Relaxed point defects in SiNi9 (P-1)

Each is one defect in a periodic cell, named by the atoms that it adds and removes. Nearby atoms may have rearranged, and its site needn't be the most stable one. Unless it was free, the lattice is the bulk crystal's, which may come from another functional.

One Ni vacancy (Ni71Si8, net moment 37.2 μB), relaxed in r2SCAN:
79
Lattice="-7.7976 -1.4917 -5.2379 -2.8302 -9.4117 0.0021 -9.2119 1.5002 5.2299" pbc="T T T"
Si -10.625 -10.899 -5.225
Ni -9.917 -8.551 -5.23
Si -9.211 -6.207 -5.223
Ni -12.02 -9.209 -4.183
Ni -11.329 -6.844 -4.183
Ni -10.611 -4.501 -4.187
Ni -8.5 -5.144 -3.16
Ni -9.907 -9.828 -3.135
Ni -13.458 -7.482 -3.141
Ni -9.215 -7.497 -3.108
Ni -7.8 -2.766 -3.142
Ni -11.3 -8.146 -2.067
Ni -7.115 -8.139 -2.064
Ni -14.885 -5.757 -2.08
Ni -10.628 -5.773 -2.065
Ni -6.385 -5.763 -2.068
Ni -9.924 -3.42 -2.1
Ni -5.671 -3.411 -2.093
Ni -9.213 -1.052 -2.075
Ni -4.984 -1.023 -2.052
Ni -12.769 -6.405 -1.054
Ni -8.521 -6.414 -1.051
Ni -11.367 -1.689 -1.058
Ni -2.86 -1.696 -1.051
Ni -17.711 -8.761 -1.043
Ni -13.463 -8.767 -1.045
Ni -4.958 -8.77 -1.039
Ni -4.269 -6.4 -1.041
Ni -16.3 -4.057 -1.043
Ni -12.049 -4.062 -1.044
Ni -7.801 -4.056 -1.045
Ni -3.543 -4.065 -1.034
Ni -7.105 -1.659 -1.048
Si -11.322 -9.403 -0.011
Si -7.095 -9.404 -0.01
Ni -14.883 -7.055 -0.007
Ni -10.616 -7.089 -0.016
Ni -6.379 -7.059 -0.002
Si -14.176 -4.697 -0.011
Si -9.919 -4.707 0
Si -5.665 -4.702 0.002
Ni -0.71 -2.353 0
Ni -13.468 -2.344 -0.005
Ni -9.213 -2.349 -0.005
Ni -4.967 -2.34 -0.008
Si -12.76 0.005 -0.007
Ni -12.732 -7.711 1.048
Ni -8.482 -7.73 1.003
Ni -16.301 -5.343 1.046
Ni -12.045 -5.348 1.036
Ni -7.788 -5.347 1.031
Ni -11.316 -3.006 1.045
Ni -7.06 -2.994 1.037
Ni -14.884 -0.627 1.042
Ni -10.628 -0.635 1.032
Ni -6.377 -0.603 0.981
Ni -2.129 -0.64 1.039
Ni -16.989 -7.703 1.062
Ni -15.571 -3.001 1.051
Ni -6.37 -8.35 2.069
Ni -14.882 -8.348 2.072
Ni -10.612 -8.346 2.059
Ni -14.179 -5.984 2.093
Ni -9.916 -5.99 2.078
Ni -13.457 -3.645 2.07
Ni -9.199 -3.644 2.067
Ni -4.952 -3.647 2.069
Ni -12.761 -1.275 2.093
Ni -8.498 -1.273 2.086
Ni -4.263 -1.277 2.087
Ni -12.039 -6.629 3.138
Ni -7.788 -6.631 3.132
Ni -10.624 -1.924 3.135
Ni -6.374 -1.923 3.136
Ni -5.682 0.441 3.143
Ni -11.34 -4.264 3.16
Ni -9.928 0.443 3.156
Ni -9.229 -4.903 4.184
Ni -7.818 -0.193 4.184

One Si vacancy (Ni72Si7, net moment 40 μB), relaxed in r2SCAN:
79
Lattice="-7.7976 -1.4917 -5.2379 -2.8302 -9.4117 0.0021 -9.2119 1.5002 5.2299" pbc="T T T"
Ni -9.925 -8.57 -5.233
Ni -12.008 -9.223 -4.201
Ni -10.605 -4.498 -4.195
Ni -9.922 -9.852 -3.183
Ni -8.496 -5.138 -3.172
Ni -7.802 -2.763 -3.163
Ni -9.208 -7.484 -3.145
Ni -15.59 -8.126 -2.092
Ni -11.332 -8.129 -2.104
Ni -7.072 -8.131 -2.093
Ni -14.885 -5.761 -2.078
Ni -10.633 -5.761 -2.079
Ni -6.379 -5.761 -2.074
Ni -14.172 -3.41 -2.098
Ni -9.919 -3.417 -2.106
Ni -5.672 -3.419 -2.103
Ni -9.213 -1.06 -2.103
Ni -4.969 -1.059 -2.081
Ni -13.475 -1.049 -2.073
Ni -9.212 -8.772 -1.05
Ni -12.774 -6.399 -1.053
Ni -8.521 -6.399 -1.053
Ni -7.798 -4.056 -1.051
Ni -11.363 -1.689 -1.051
Ni -7.113 -1.691 -1.06
Ni -17.732 -8.769 -1.032
Ni -13.457 -8.768 -1.042
Ni -4.937 -8.776 -1.028
Ni -4.259 -6.425 -1.044
Ni -16.299 -4.054 -1.042
Ni -12.046 -4.062 -1.039
Ni -3.548 -4.065 -1.04
Ni -2.841 -1.68 -1.041
Si -15.579 -9.403 -0.001
Ni -14.876 -7.054 0.001
Ni -10.625 -7.058 -0.001
Ni -6.368 -7.058 -0.001
Si -14.171 -4.702 -0.002
Si -9.92 -4.702 -0.003
Si -5.669 -4.702 -0.004
Si -1.415 -4.706 0.001
Ni -13.471 -2.345 -0.005
Ni -9.215 -2.345 -0.004
Ni -4.963 -2.349 -0.007
Si -8.505 0.004 -0.004
Si -4.26 0 -0.005
Ni -16.998 -7.723 1.035
Ni -8.477 -7.715 1.045
Ni -16.291 -5.338 1.034
Ni -12.042 -5.347 1.045
Ni -7.793 -5.341 1.034
Ni -3.541 -5.349 1.036
Ni -15.58 -2.978 1.038
Ni -11.319 -3.004 1.047
Ni -7.066 -3.004 1.047
Ni -14.903 -0.627 1.023
Ni -10.628 -0.631 1.044
Ni -6.383 -0.635 1.037
Ni -2.108 -0.634 1.026
Ni -12.726 -7.712 1.054
Ni -6.365 -8.354 2.067
Ni -14.87 -8.344 2.075
Ni -10.626 -8.343 2.097
Ni -14.168 -5.985 2.097
Ni -9.921 -5.987 2.1
Ni -5.668 -5.993 2.093
Ni -13.461 -3.642 2.068
Ni -9.207 -3.643 2.074
Ni -4.955 -3.642 2.072
Ni -12.767 -1.272 2.087
Ni -8.508 -1.274 2.098
Ni -4.25 -1.277 2.086
Ni -10.631 -1.919 3.139
Ni -12.038 -6.64 3.157
Ni -11.344 -4.265 3.166
Ni -9.918 0.449 3.177
Ni -9.235 -4.905 4.189
Ni -7.832 -0.18 4.195
Ni -9.914 -0.833 5.227
